Relaxed surfaces of Pb4PtIr3O14 (R-3m)

Miller indices refer to the conventional cell with roughly a = 7.3 Å, c = 17.8 Å. A slab's termination, or an adsorbate's site, needn't be the most stable one. Unless it was free, the lattice is the bulk crystal's, which may come from another functional.

A (10-11) slab (6 Ir, 28 O, 8 Pb and 2 Pt atoms), relaxed in r2SCAN with the first 18 atoms held:
44
Lattice="7.2685 0 0 -3.6144 6.3061 0 0 0 24.8372" pbc="T T F"
O -1.835 3.533 10.718
O -3.299 6.123 10.727
O -0.324 6.141 10.718
Ir 1.807 1.059 11.199
Pb 5.441 1.059 11.199
Pt 0 4.212 11.199
Ir 3.634 4.212 11.199
O 0.324 2.282 11.679
O 3.299 2.3 11.67
O 1.835 4.89 11.679
O 1.809 0.673 13.158
O -0.324 4.399 13.178
O 3.97 4.402 13.158
O 5.47 1.042 13.419
Pb 0 2.106 14.173
Pb 3.634 2.106 14.173
Ir -1.807 5.259 14.173
Pb 1.827 5.259 14.173
O 0.323 2.32 7.317
O 3.24 2.335 7.274
O 1.802 4.873 7.317
O -1.802 5.256 7.358
Pb -1.827 3.194 8.16
Ir 1.804 3.167 8.234
Pb -3.6 6.298 8.194
Pb -0.025 6.302 8.16
O 5.419 1.072 8.978
O 0.297 4.04 9.243
O 1.804 1.455 9.274
O 3.289 4.017 9.274
O 1.787 3.176 15.12
O -1.809 3.503 15.124
O -3.293 6.12 15.081
O -0.284 6.134 15.124
O 3.947 1.925 16.629
O -0.387 1.962 16.678
O 1.76 5.666 16.678
Ir 3.515 0.005 17.027
Ir 5.398 3.254 17.027
Pt 7.253 0.009 17.13
Pb 1.755 3.195 17.367
O 1.803 0.631 17.62
O 4.003 4.429 17.62
O -0.481 4.491 17.566

A (21-31) slab (15 Ir, 70 O, 20 Pb and 5 Pt atoms), relaxed in r2SCAN with the first 44 atoms held:
110
Lattice="7.2685 0 0 3.5747 15.864 0 0 0 27.0525" pbc="T T F"
O 6.913 5.767 11.347
O 3.938 5.78 11.362
Pb 1.787 7.095 11.376
Ir 5.422 7.095 11.376
O 3.93 8.423 11.404
O 6.905 8.409 11.389
Pb 3.575 15.027 11.376
Pb 7.209 15.027 11.376
O 5.373 13.758 11.675
O 9.034 13.318 11.779
O 7.584 3.261 11.939
O 3.291 3.256 11.958
O 5.394 10.827 12.367
Ir 1.807 2.086 12.558
Pb 5.441 2.086 12.558
Ir 3.595 10.018 12.558
Pt 7.229 10.018 12.558
O 9.064 9.209 12.749
O 0.324 0.916 13.158
O 3.299 0.911 13.177
O 5.423 6.718 13.337
O 1.816 6.277 13.441
Pb 3.614 5.009 13.74
Pb 7.249 5.009 13.74
O 3.259 11.613 13.712
O 7.553 11.627 13.727
Pb 5.402 12.941 13.74
Ir 9.036 12.941 13.74
O 3.251 14.255 13.754
O 7.544 14.269 13.769
O 5.413 3.74 14.04
O 1.805 3.3 14.144
O 3.93 9.107 14.303
O 6.905 9.102 14.323
O 5.433 0.809 14.732
Pt 0 0 14.923
Ir 3.634 0 14.923
Pb 1.787 7.932 14.923
Ir 5.422 7.932 14.923
O 5.41 15.055 15.114
O 3.938 6.762 15.522
O 6.913 6.757 15.542
O 9.038 12.564 15.702
O 5.43 12.124 15.805
O 3.994 7.504 7.421
O 6.808 7.573 7.376
Pb 1.951 6.073 7.777
Ir 5.469 6.463 8.056
O 6.712 5.118 8.542
O 4.018 5.162 8.486
O 5.436 10.429 8.567
O 9.031 10.833 8.681
Pb 5.251 1.378 8.849
Pb 3.58 9.252 8.997
Pb 7.27 9.267 8.974
O 3.235 2.6 9.055
O 7.825 2.69 9.084
O 3.242 0.066 9.206
O 1.769 7.795 9.231
O 4.007 15.85 9.186
Ir 1.76 1.265 9.277
O 5.429 7.648 9.511
O 3.179 13.189 9.639
O 7.56 13.184 9.689
O 1.789 5.019 9.997
Pb 5.396 12.143 10.004
Pt 3.623 4.189 10.2
Ir 7.25 4.193 10.202
Ir 9.031 12.068 10.199
O 5.45 3.351 10.382
O 3.21 10.88 10.846
O 7.543 10.875 10.802
O 5.453 0.513 10.952
O 1.807 0.798 11.109
O 3.318 1.588 16.047
Pb 3.551 10.8 16.012
Pb 7.288 10.816 16.045
O 7.571 1.59 16.12
Ir 1.814 2.883 16.086
O 3.314 4.159 16.075
O 7.571 4.187 16.08
Pb 5.446 2.917 16.208
O 5.414 9.045 16.638
O 7.485 15.003 16.634
O 9.059 9.341 16.712
O 10.553 14.982 16.668
O 1.769 6.499 17.115
Pt 3.647 5.747 17.243
Ir 7.188 5.785 17.169
Ir 9.006 13.981 17.347
O 5.454 4.987 17.396
Pb 5.406 13.889 17.387
O 1.892 2.506 17.999
O 7.521 13.051 18.124
Pb 3.589 0.893 18.248
O 3.178 13.06 18.247
O 5.267 2.217 18.287
O 6.869 7.192 18.412
O 3.971 7.165 18.497
Pb 7.285 0.973 18.579
Ir 5.419 8.445 18.574
Pb 9.028 8.362 18.742
O 8.936 15.295 18.724
O 5.355 11.933 18.761
O 5.54 15.512 18.881
Pt 7.185 11.332 18.958
Ir 3.548 11.381 18.954
O 3.992 9.591 19.136
O 9.024 10.819 19.234
O 6.783 9.483 19.409

A (20-25) slab (15 Ir, 70 O, 20 Pb and 5 Pt atoms), relaxed in r2SCAN with the first 44 atoms held:
110
Lattice="7.2883 0 0 -3.6442 15.8482 0 0 0 27.0254" pbc="T T F"
O 2.137 8.805 11.345
O 5.151 8.805 11.345
O 2.137 6.132 11.391
O 5.151 6.132 11.391
Pb 0 7.469 11.368
Pt 3.644 7.469 11.368
Pb -1.822 15.393 11.368
Pb 1.822 15.393 11.368
O 3.644 0.775 11.682
O 0 1.243 11.753
O -1.489 11.299 11.931
O 1.489 11.299 11.931
O 3.644 3.758 12.362
Ir 1.822 4.554 12.548
Ir 5.466 4.554 12.548
Ir 0 12.478 12.548
Pb 3.644 12.478 12.548
O 0 5.35 12.734
O -1.489 13.657 13.165
O 1.489 13.657 13.165
O 3.644 7.865 13.343
O 0 8.333 13.414
Pt 0 1.639 13.728
Pb 3.644 1.639 13.728
O 1.507 2.976 13.705
O 5.781 2.976 13.705
Pb -1.822 9.564 13.728
Pb 1.822 9.564 13.728
O 1.507 0.303 13.751
O 5.781 0.303 13.751
O 3.644 10.794 14.042
O 0 11.262 14.113
O 2.155 5.47 14.291
O 5.134 5.47 14.291
O 3.644 13.777 14.722
Pb 0 6.649 14.908
Ir 3.644 6.649 14.908
Ir -1.822 14.573 14.908
Ir 1.822 14.573 14.908
O 0 15.369 15.095
O 2.155 7.828 15.526
O 5.134 7.828 15.526
O 0 2.036 15.704
O 3.644 2.504 15.774
O 2.231 7.015 7.378
O 5.057 7.015 7.378
Pb 0 8.506 7.813
Ir 3.644 8.075 8.05
O 2.276 9.374 8.541
O 5.012 9.374 8.541
O 3.644 4.12 8.556
O 0 3.702 8.664
Pb 1.784 5.282 8.938
Pb 5.504 5.282 8.938
Pb 3.644 13.268 8.897
O -1.421 11.902 9.068
O 1.421 11.902 9.068
O 0 6.76 9.226
Pt 0 13.238 9.294
O -1.48 14.531 9.263
O 1.48 14.531 9.263
O 3.644 6.891 9.49
O 1.459 1.375 9.687
O 5.829 1.375 9.687
Pb 3.644 2.449 10.037
O 0 9.584 9.988
Ir 0 2.49 10.197
Ir -1.836 10.374 10.199
Ir 1.836 10.374 10.199
O 3.644 11.161 10.394
O 1.467 3.69 10.829
O 5.822 3.69 10.829
O 3.644 14.137 11.005
O 0 13.768 11.148
Pb 1.84 3.881 16.041
Pb 5.448 3.881 16.041
O -1.517 10.31 16.071
O 1.517 10.31 16.071
Pt 0 11.664 16.093
O -1.518 12.979 16.06
O 1.518 12.979 16.06
Pb 3.644 11.587 16.205
O 3.644 5.464 16.425
O -2.121 15.464 16.631
O 2.121 15.464 16.631
O 0 5.201 16.725
O 0 8.022 17.124
Ir -1.876 8.715 17.217
Ir 1.876 8.715 17.217
Ir 0 0.646 17.338
Pb 3.644 0.723 17.361
O 3.644 9.502 17.381
O 0 12.091 18.025
O 1.442 1.634 18.17
O 5.846 1.634 18.17
O 3.644 12.404 18.254
Pb -1.797 13.678 18.333
Pb 1.797 13.678 18.333
O 2.158 7.501 18.642
O 5.13 7.501 18.642
O 3.644 15.191 18.734
O 3.644 2.75 18.774
Pb 0 6.222 18.791
O 0 14.879 18.869
Ir 1.826 3.283 18.966
Ir 5.463 3.283 18.966
Pt 3.644 6.282 19.095
O 0 3.759 19.215
O 2.211 5.031 19.475
O 5.077 5.031 19.475

A (0001) slab (6 Ir, 28 O, 8 Pb and 2 Pt atoms), relaxed in r2SCAN with the first 18 atoms held:
44
Lattice="7.2883 0 0 -3.6442 6.3119 0 0 0 24.7968" pbc="T T F"
O -1.489 3.348 10.716
O 1.489 3.348 10.716
O 0 5.928 10.716
Ir 0 2.104 11.188
Pb 3.644 2.104 11.188
Ir -1.822 5.26 11.188
Ir 1.822 5.26 11.188
O 1.489 0.86 11.66
O 5.799 0.86 11.66
O 3.644 4.592 11.66
O 0 2.468 13.137
O -1.507 5.078 13.137
O 1.507 5.078 13.137
O 3.644 2.104 13.44
Pb 1.822 1.052 14.152
Pb 5.466 1.052 14.152
Pt 0 4.208 14.152
Pb 3.644 4.208 14.152
O 1.559 0.9 7.367
O 5.729 0.9 7.367
O 0 4.208 7.407
O 3.644 4.512 7.367
Pb -1.806 3.165 8.176
Pb 1.806 3.165 8.176
Pb 0 6.294 8.176
Pt 0 0 8.285
O 3.644 2.104 8.92
O 0 1.767 9.268
O -2.114 5.428 9.268
O 2.114 5.428 9.268
O 0 0 15.091
O -1.538 3.32 15.117
O 1.538 3.32 15.117
O 0 5.983 15.117
O 2.162 1.248 16.617
O 5.126 1.248 16.617
O 3.644 3.815 16.617
Ir -1.763 3.19 17.002
Ir 1.763 3.19 17.002
Ir 0 6.244 17.002
Pb 0 0 17.329
O 0 2.584 17.543
O -1.406 5.02 17.543
O 1.406 5.02 17.543
